Relaxed point defects in Gd2O2Se3V2 (P3m1)

Each is one defect in a periodic cell, named by the atoms that it adds and removes. Nearby atoms may have rearranged, and its site needn't be the most stable one. Unless it was free, the lattice is the bulk crystal's, which may come from another functional.

One V vacancy (Gd16O16Se24V15, net moment 1.8 μB), relaxed in r2SCAN:
71
Lattice="7.7442 -6.6159 0.002 -7.7442 -6.6159 0.002 1.936 -16.5359 -12.8746" pbc="T T T"
O -1.934 -25.353 -12.001
O 1.941 -25.353 -11.989
O -3.872 -22.053 -12.003
O 7.754 -22.051 -11.991
O -0.008 -22.05 -11.996
O 3.874 -22.042 -11.996
O -1.941 -18.736 -11.991
O 1.937 -18.734 -12.001
Gd 1.943 -27.572 -11.416
Gd -0.001 -24.265 -11.424
Gd 3.871 -24.257 -11.419
Gd -1.944 -20.956 -11.424
Gd 5.815 -20.951 -11.431
Gd 1.933 -20.95 -11.434
Gd 0.003 -17.649 -11.426
Gd 3.874 -17.649 -11.432
Se 1.935 -23.148 -9.364
Se 5.819 -16.553 -9.365
Se -1.946 -16.549 -9.366
Se -3.884 -19.862 -9.326
Se -0.012 -19.867 -9.343
Se 3.884 -19.866 -9.344
Se 1.938 -16.535 -9.345
Se 0.015 -13.247 -9.33
V 1.937 -20.944 -7.883
V -3.898 -17.618 -7.886
V -0.021 -17.629 -7.906
V 3.893 -17.631 -7.907
V 7.77 -17.62 -7.886
V -1.912 -14.367 -7.86
V 5.785 -14.371 -7.857
V 1.938 -14.355 -7.767
Se -1.939 -18.712 -6.421
Se 1.936 -18.688 -6.423
Se -3.865 -15.411 -6.403
Se 0.004 -15.421 -6.433
Se 3.866 -15.42 -6.434
Se 7.739 -15.413 -6.403
Se -1.931 -12.097 -6.423
Se 1.936 -12.094 -6.433
V -3.884 -10.946 -4.951
V 1.937 -7.694 -4.961
V 0.014 -17.565 -4.947
V -1.896 -14.32 -4.934
V 5.769 -14.32 -4.932
V 0.016 -11.06 -4.942
V 3.859 -11.057 -4.942
Se -3.867 -13.219 -3.518
Se -5.808 -9.973 -3.483
Se -1.926 -9.93 -3.503
Se 1.936 -9.917 -3.499
Se 5.801 -9.929 -3.502
Se -0.004 -6.604 -3.519
Se -0.031 -13.213 -3.449
Se 3.904 -13.213 -3.449
Gd -1.923 -12.138 -1.462
Gd 1.936 -12.147 -1.488
Gd -3.88 -8.817 -1.489
Gd -1.948 -5.522 -1.466
Gd 1.937 -5.502 -1.468
Gd 0.01 -2.201 -1.49
Gd 0.004 -8.823 -1.449
Gd 3.869 -8.822 -1.449
O 0.005 -11.025 -0.855
O 3.867 -11.024 -0.857
O -5.807 -7.738 -0.861
O -1.924 -7.743 -0.86
O 1.936 -7.737 -0.865
O 5.798 -7.742 -0.858
O 0 -4.419 -0.865
O 3.875 -4.42 -0.864
